Relaxed structures from a DFT study of these cases:
- an inhibitor layer of butanoic acid (bound by nPrCOOH → C4H7O2* + ½ H2) on bare Ru(0001)
- a full inhibitor layer of butanoic acid (bound by nPrCOOH → C4H7O2* + ½ H2) on bare Ru(0001)

They can include metastable forms and reference structures, such as a clean host or a free molecule. Learned potentials proposed many of the starting structures, and made any amorphous part.

A slab (C36H63O18Ru100), relaxed in r2SCAN+rVV10 with the first 50 atoms held:
217
Lattice="13.485 0 0 -6.7425 11.6784 0 0 0 25" pbc="T T F"
Ru 0 1.557 6
Ru 2.697 1.557 6
Ru 5.394 1.557 6
Ru 8.091 1.557 6
Ru 10.788 1.557 6
Ru -1.349 3.893 6
Ru 1.348 3.893 6
Ru 4.045 3.893 6
Ru 6.742 3.893 6
Ru 9.439 3.893 6
Ru -2.697 6.229 6
Ru 0 6.229 6
Ru 2.697 6.229 6
Ru 5.394 6.229 6
Ru 8.091 6.229 6
Ru -4.046 8.564 6
Ru -1.349 8.564 6
Ru 1.348 8.564 6
Ru 4.045 8.564 6
Ru 6.742 8.564 6
Ru -5.394 10.9 6
Ru -2.697 10.9 6
Ru 0 10.9 6
Ru 2.697 10.9 6
Ru 5.394 10.9 6
Ru 1.348 0.779 8.126
Ru 4.045 0.779 8.126
Ru 6.742 0.779 8.126
Ru 9.439 0.779 8.126
Ru 12.136 0.779 8.126
Ru 0 3.114 8.126
Ru 2.697 3.114 8.126
Ru 5.394 3.114 8.126
Ru 8.091 3.114 8.126
Ru 10.788 3.114 8.126
Ru -1.349 5.45 8.126
Ru 1.348 5.45 8.126
Ru 4.045 5.45 8.126
Ru 6.742 5.45 8.126
Ru 9.439 5.45 8.126
Ru -2.697 7.786 8.126
Ru 0 7.786 8.126
Ru 2.697 7.786 8.126
Ru 5.394 7.786 8.126
Ru 8.091 7.786 8.126
Ru -4.046 10.121 8.126
Ru -1.349 10.121 8.126
Ru 1.348 10.121 8.126
Ru 4.045 10.121 8.126
Ru 6.742 10.121 8.126
Ru 0.004 1.557 10.248
Ru 8.086 1.553 10.248
Ru 9.44 3.895 10.246
Ru 4.042 8.566 10.243
Ru 2.693 1.561 10.255
Ru 5.401 1.552 10.258
Ru 10.789 1.558 10.253
Ru -1.341 3.888 10.262
Ru 1.345 3.886 10.262
Ru 4.045 3.891 10.255
Ru 6.749 3.893 10.255
Ru -2.698 6.228 10.255
Ru 0.007 6.229 10.258
Ru 2.695 6.23 10.251
Ru 5.4 6.224 10.258
Ru 8.087 6.224 10.263
Ru -4.05 8.567 10.253
Ru -1.341 8.563 10.262
Ru 1.346 8.564 10.269
Ru 6.747 8.566 10.26
Ru -5.401 10.898 10.264
Ru -2.699 10.9 10.257
Ru 0.007 10.899 10.264
Ru 2.696 10.9 10.255
Ru 5.397 10.895 10.255
Ru 1.336 0.765 12.31
Ru 4.042 0.775 12.262
Ru 6.764 0.787 12.323
Ru 9.485 0.771 12.271
Ru 12.083 0.787 12.27
Ru -0.005 3.114 12.33
Ru 2.726 3.101 12.307
Ru 5.379 3.125 12.291
Ru 8.112 3.082 12.292
Ru 10.793 3.07 12.27
Ru 1.35 5.43 12.297
Ru 4.044 5.448 12.26
Ru 9.466 5.431 12.298
Ru -1.374 5.464 12.292
Ru 6.751 5.462 12.321
Ru -2.702 7.783 12.263
Ru 0.004 7.802 12.32
Ru 2.721 7.775 12.3
Ru 5.361 7.805 12.292
Ru 8.092 7.766 12.301
Ru -4.032 10.113 12.297
Ru -1.385 10.141 12.302
Ru 1.354 10.115 12.32
Ru 6.73 10.145 12.315
Ru 4.041 10.166 12.274
O 8.143 2.857 14.337
O 1.289 5.261 14.346
O 1.192 0.62 14.382
O 6.925 0.971 14.416
O 2.979 3.007 14.4
O 5.213 3.222 14.369
O 0.103 3.349 14.401
O 9.683 5.306 14.38
O -1.577 5.573 14.372
O 6.842 5.681 14.404
O 8.022 7.595 14.355
O 2.924 7.666 14.383
O 5.153 7.901 14.372
O 0.057 8.033 14.397
O 1.238 9.948 14.386
O -3.859 10.032 14.376
O -1.632 10.296 14.393
O 6.707 10.417 14.395
C 0.672 4.336 14.947
C 7.534 1.938 14.954
C 4.1 3.157 14.962
C -2.69 5.452 14.957
C 7.399 6.673 14.955
C 4.032 7.865 14.953
C 0.612 9.016 14.967
C -2.756 10.205 14.964
C -6.202 11.388 14.966
H 3.066 10.102 15.929
H 4.804 10.147 15.881
H 4.958 5.311 16.136
H 3.056 0.671 16.269
H 4.803 0.681 16.349
H -3.622 7.535 16.309
H -1.884 7.58 16.252
C 4.125 3.369 16.447
H 8.554 3.905 16.449
H 3.232 5.32 16.403
C 4.011 8.233 16.406
H 6.634 8.796 16.433
H -0.644 1.669 16.453
C 7.616 2.005 16.459
C 0.643 4.425 16.451
C -2.694 5.61 16.45
H 1.569 6.343 16.549
C 7.336 6.784 16.459
C 0.542 9.071 16.473
C 3.959 9.765 16.46
C -2.799 10.401 16.451
C -6.32 11.491 16.468
H 1.08 1.832 16.584
H -0.151 6.401 16.575
H 8.335 8.668 16.647
H -0.181 11.075 16.59
H 6.843 3.988 16.675
C 4.164 4.867 16.745
C 3.911 0.215 16.778
H 8.506 1.431 16.75
H -0.238 3.89 16.81
H 1.503 3.862 16.823
H 6.43 6.287 16.805
C -2.727 7.107 16.764
H -0.352 8.535 16.791
H -3.691 9.915 16.847
H 6.347 10.858 16.802
C 0.236 1.242 16.944
H 6.762 1.48 16.89
H 3.246 2.91 16.899
H 5.014 2.892 16.862
H 9.918 5.118 16.876
H -1.803 5.155 16.876
H 8.165 6.198 16.868
H 3.143 7.789 16.896
H 4.908 7.865 16.899
H 1.38 8.481 16.854
H -1.927 9.939 16.91
H 1.525 10.938 16.853
H -5.408 11.067 16.899
C 7.73 3.427 16.977
C 0.697 5.847 16.976
C 7.393 8.217 16.959
C 0.574 10.46 17.08
C 3.984 10.299 17.882
H 3.889 11.388 17.895
C 4.394 5.125 18.227
C 3.84 0.44 18.282
C -2.688 7.369 18.261
H 4.917 10.039 18.39
C 0.104 1.341 18.456
H 3.704 1.492 18.535
C 7.929 3.48 18.483
H 5.398 4.813 18.526
C 0.727 5.895 18.495
H 4.281 6.181 18.481
C 7.223 8.312 18.468
H -2.878 8.418 18.499
H 3.164 9.888 18.474
C 0.358 10.406 18.586
H -1.718 7.1 18.682
H -3.739 11.562 18.715
H 4.75 0.093 18.773
H 12.72 0.786 18.817
H -0.008 2.38 18.778
H 8.848 2.966 18.778
H 7.994 4.511 18.843
H 3.684 4.56 18.836
H -3.445 6.772 18.778
H 6.251 7.924 18.786
H 7.296 9.346 18.814
H -0.616 9.977 18.835
H -0.152 5.406 18.927
H 1.607 5.383 18.888
H 0.748 6.924 18.865
H 0.985 0.935 18.959
H 7.101 3 19.013
H 7.987 7.733 18.992
H 0.414 11.4 19.037
H 1.112 9.781 19.072
